Relaxed crystal structures

Hg2SnS2Br2 (P21/c), relaxed in r2SCAN+rVV10:
{"group": "P2_1/c", "cell": {"a": 9.296, "b": 8.064, "c": 12.504, "beta": 123.78}, "sites": [["Hg", "4e", 0.0846, 0.1805, 0.125], ["Hg", "4e", 0.2643, 0.0567, 0.8898], ["Sn", "4e", 0.3555, 0.5859, 0.079], ["S", "4e", 0.2026, 0.5844, 0.5253], ["S", "4e", 0.3543, 0.1889, 0.7678], ["Br", "4e", 0.0534, 0.1084, 0.3795], ["Br", "4e", 0.3956, 0.6744, 0.8786]]}

La2SnS5 (Pbam), relaxed in r2SCAN+rVV10:
{"group": "Pbam", "cell": {"a": 7.92, "b": 11.298, "c": 4.018}, "sites": [["La", "4h", 0.0746, 0.3312, 0.5], ["Sn", "2a", 0, 0, 0], ["S", "2c", 0, 0.5, 0], ["S", "4h", 0.1883, 0.069, 0.5], ["S", "4g", 0.3571, 0.298, 0]]}

Na2MgSnS4 (P2/m), relaxed in r2SCAN+rVV10:
{"group": "P2/m", "cell": {"a": 6.464, "b": 3.768, "c": 6.891, "beta": 107.82}, "sites": [["Sn", "1a", 0, 0, 0], ["Mg", "1e", 0.5, 0.5, 0], ["Na", "1f", 0, 0.5, 0.5], ["Na", "1g", 0.5, 0, 0.5], ["S", "2m", 0.2524, 0, 0.7864], ["S", "2n", 0.7602, 0.5, 0.7783]]}

Mg2SnS2Cl4 (P-3m1), relaxed in r2SCAN+rVV10:
{"group": "P-3m1", "cell": {"a": 3.64, "c": 17.723}, "sites": [["Sn", "1a", 0, 0, 0], ["S", "2d", "1/3", "2/3", 0.083], ["Mg", "2c", 0, 0, 0.3361], ["Cl", "2d", "1/3", "2/3", 0.4129], ["Cl", "2d", "1/3", "2/3", 0.7407]]}

Sn4W7S14Cl8 (P3), relaxed in r2SCAN+rVV10:
{"group": "P3", "cell": {"a": 8.407, "c": 12.613}, "sites": [["W", "1a", 0, 0, 0], ["W", "3d", 0.2856, 0.8571, 0.0011], ["W", "3d", 0.7141, 0.1429, 0.0014], ["S", "1b", "1/3", "2/3", 0.1253], ["S", "1b", "1/3", "2/3", 0.8774], ["S", "3d", 0.1905, 0.2373, 0.124], ["S", "3d", 0.1915, 0.239, 0.8768], ["S", "3d", 0.4758, 0.0949, 0.1252], ["S", "3d", 0.4763, 0.096, 0.8779], ["Sn", "1b", "1/3", "2/3", 0.4847], ["Sn", "3d", 0.8367, 0.6716, 0.5134], ["Cl", "1a", 0, 0, 0.6272], ["Cl", "3d", 0.4034, -0.0666, 0.6209], ["Cl", "1c", "2/3", "1/3", 0.3918], ["Cl", "3d", 0.7198, 0.8174, 0.3825]]}

Zn2SnS2Cl4 (P-4m2), relaxed in r2SCAN+rVV10:
{"group": "P-4m2", "cell": {"a": 3.706, "c": 16.11}, "sites": [["Sn", "1a", 0, 0, 0], ["S", "2g", 0, 0.5, 0.0953], ["Zn", "2f", 0.5, 0.5, 0.3371], ["Cl", "2g", 0, 0.5, 0.4196], ["Cl", "2g", 0, 0.5, 0.7451]]}

CsGaSnS4 (P2/c), relaxed in r2SCAN+rVV10:
{"group": "P2/n", "cell": {"a": 5.196, "b": 5.23, "c": 15.534, "beta": 90.48}, "sites": [["Cs", "2a", 0, 0, 0], ["Sn", "2e", 0.25, 0.2478, 0.25], ["Ga", "2f", 0.75, 0.7411, 0.25], ["S", "4g", 0.5158, 0.5017, 0.3443], ["S", "4g", 0.9948, 0.981, 0.3428]]}

Zn2SnSeSCl4 (Pmm2), relaxed in r2SCAN+rVV10:
{"group": "Pmm2", "cell": {"a": 3.728, "b": 3.772, "c": 16.149}, "sites": [["Sn", "1a", 0, 0, 0], ["Se", "1b", 0, 0.5, 0.1034], ["S", "1c", 0.5, 0, 0.905], ["Zn", "1d", 0.5, 0.5, 0.3479], ["Zn", "1d", 0.5, 0.5, 0.6674], ["Cl", "1c", 0.5, 0, 0.2675], ["Cl", "1b", 0, 0.5, 0.4292], ["Cl", "1c", 0.5, 0, 0.587], ["Cl", "1b", 0, 0.5, 0.7485]]}

Zn2SnS2Cl4 (P42/nmc), relaxed in r2SCAN+rVV10:
{"group": "P4_2/nmc", "origin": 1, "cell": {"a": 3.71, "c": 32.031}, "sites": [["Sn", "2a", 0, 0, 0], ["S", "4d", 0, 0.5, 0.0479], ["Zn", "4c", 0, 0, 0.3308], ["Cl", "4d", 0, 0.5, 0.2106], ["Cl", "4d", 0, 0.5, 0.3721]]}

Zn4Sn2SeS3Cl8 (P2/c), relaxed in r2SCAN+rVV10:
{"group": "P2/c", "cell": {"a": 5.276, "b": 32.125, "c": 5.276, "beta": 90.37}, "sites": [["Sn", "4g", 0.2519, 0.2525, 0.9981], ["Se", "2e", 0, 0.2002, 0.25], ["S", "2f", 0.5, 0.205, 0.75], ["S", "2e", 0, 0.3002, 0.75], ["S", "2f", 0.5, 0.3002, 0.25], ["Zn", "4g", 0.7498, 0.08, -0.0002], ["Zn", "4g", 0.75, 0.4204, 0], ["Cl", "2e", 0, 0.039, 0.25], ["Cl", "2f", 0.5, 0.039, 0.75], ["Cl", "2e", 0, 0.1208, 0.75], ["Cl", "2f", 0.5, 0.1208, 0.25], ["Cl", "2e", 0, 0.3794, 0.25], ["Cl", "2f", 0.5, 0.3794, 0.75], ["Cl", "2e", 0, 0.4611, 0.75], ["Cl", "2f", 0.5, 0.4611, 0.25]]}

Zn2SnSeSCl4 (Pcca), relaxed in r2SCAN+rVV10:
{"group": "Pcca", "cell": {"a": 5.305, "b": 5.307, "c": 32.22}, "sites": [["Sn", "4c", 0, 0.254, 0.25], ["Se", "4d", 0.25, 0, 0.198], ["S", "4e", 0.75, 0.5, 0.2026], ["Zn", "8f", -0.0002, 0.7499, 0.0789], ["Cl", "4d", 0.25, 0, 0.0385], ["Cl", "4e", 0.75, 0.5, 0.0384], ["Cl", "4d", 0.75, 0, 0.1193], ["Cl", "4e", 0.25, 0.5, 0.1193]]}

Li2BaSnS4 (I-42m), relaxed in r2SCAN+rVV10:
{"group": "I-42m", "cell": {"a": 6.778, "c": 8.207}, "sites": [["Ba", "2a", 0, 0, 0], ["Sn", "2b", 0, 0, 0.5], ["Li", "4d", 0, 0.5, 0.25], ["S", "8i", 0.203, 0.203, 0.3297]]}

Zn4Sn2SeS3Cl8 (P2/c), relaxed in r2SCAN:
{"group": "P2/c", "cell": {"a": 5.298, "b": 33.708, "c": 5.299, "beta": 90.38}, "sites": [["Sn", "4g", 0.2517, 0.2525, 0.9983], ["Se", "2e", 0, 0.2027, 0.25], ["S", "2f", 0.5, 0.2075, 0.75], ["S", "2e", 0, 0.2979, 0.75], ["S", "2f", 0.5, 0.2979, 0.25], ["Zn", "4g", 0.7499, 0.0803, 0.9999], ["Zn", "4g", 0.75, 0.4203, 0], ["Cl", "2e", 0, 0.0412, 0.25], ["Cl", "2f", 0.5, 0.0411, 0.75], ["Cl", "2e", 0, 0.1191, 0.75], ["Cl", "2f", 0.5, 0.1191, 0.25], ["Cl", "2e", 0, 0.3811, 0.25], ["Cl", "2f", 0.5, 0.3811, 0.75], ["Cl", "2e", 0, 0.4591, 0.75], ["Cl", "2f", 0.5, 0.4591, 0.25]]}

Zn4Sn2SeS3Cl8 (Pm), relaxed in r2SCAN+rVV10:
{"group": "Pm", "cell": {"a": 6.475, "b": 3.674, "c": 18.32, "beta": 88.6}, "sites": [["Sn", "1a", 0, 0, 0], ["Sn", "1b", 0.5032, 0.5, -0.0004], ["Se", "1a", 0.3297, 0, 0.0876], ["S", "1b", 0.8276, 0.5, 0.0786], ["S", "1a", 0.6728, 0, 0.9201], ["S", "1b", 0.1746, 0.5, 0.921], ["Zn", "1a", 0.6745, 0, 0.3858], ["Zn", "1a", 0.2921, 0, 0.2905], ["Cl", "1b", 0.8394, 0.5, 0.4266], ["Cl", "1b", 0.1217, 0.5, 0.2513], ["Cl", "1a", 0.329, 0, 0.4151], ["Cl", "1a", 0.6368, 0, 0.2611], ["Zn", "1a", 0.6968, 0, 0.7194], ["Zn", "1a", 0.3151, 0, 0.6235], ["Cl", "1b", 0.8673, 0.5, 0.7579], ["Cl", "1b", 0.1504, 0.5, 0.5826], ["Cl", "1a", 0.3521, 0, 0.7481], ["Cl", "1a", 0.6606, 0, 0.5944]]}

Zn4Sn2SeS3Cl8 (Pm), relaxed in r2SCAN+rVV10:
{"group": "Pm", "cell": {"a": 6.423, "b": 11.087, "c": 18.357, "beta": 89.04}, "sites": [["Sn", "1a", 0, 0, 0], ["Sn", "1b", 0.4962, 0.5, 0.0008], ["Sn", "2c", 0.0004, 0.3321, 0.0005], ["Sn", "2c", 0.5006, 0.1703, 0.0003], ["Se", "1a", 0.3299, 0, 0.0872], ["Se", "1b", 0.8287, 0.5, 0.0881], ["S", "2c", 0.3287, 0.3335, 0.0799], ["S", "2c", 0.8292, 0.1664, 0.0792], ["Se", "1a", 0.6696, 0, 0.9128], ["S", "1b", 0.1692, 0.5, 0.9216], ["S", "2c", 0.6703, 0.3357, 0.9213], ["S", "2c", 0.171, 0.1683, 0.9211], ["Zn", "1a", 0.3059, 0, 0.4559], ["Zn", "1b", 0.8047, 0.5, 0.4563], ["Zn", "1a", 0.6927, 0, 0.5472], ["Zn", "1b", 0.1912, 0.5, 0.5477], ["Zn", "2c", 0.1473, 0.1668, 0.2951], ["Zn", "2c", 0.6471, 0.3331, 0.2954], ["Zn", "2c", 0.8506, 0.1675, 0.7079], ["Zn", "2c", 0.3492, 0.3334, 0.7087], ["Cl", "1a", 0.652, 0, 0.4235], ["Cl", "1b", 0.1508, 0.5, 0.424], ["Cl", "1a", 0.3465, 0, 0.5795], ["Cl", "1b", 0.845, 0.5, 0.58], ["Cl", "2c", 0.1427, 0.169, 0.4188], ["Cl", "2c", 0.642, 0.3309, 0.4191], ["Cl", "2c", 0.8553, 0.1693, 0.5841], ["Cl", "2c", 0.3544, 0.3311, 0.5849], ["Cl", "1a", 0.9839, 0, 0.2525], ["Cl", "1b", 0.4835, 0.5, 0.2529], ["Cl", "2c", 0.9831, 0.3337, 0.2537], ["Cl", "2c", 0.4833, 0.1664, 0.2535], ["Cl", "1a", 0.0146, 0, 0.7496], ["Cl", "1b", 0.5114, 0.5, 0.7519], ["Cl", "2c", 0.0133, 0.334, 0.7503], ["Cl", "2c", 0.5141, 0.166, 0.7491]]}
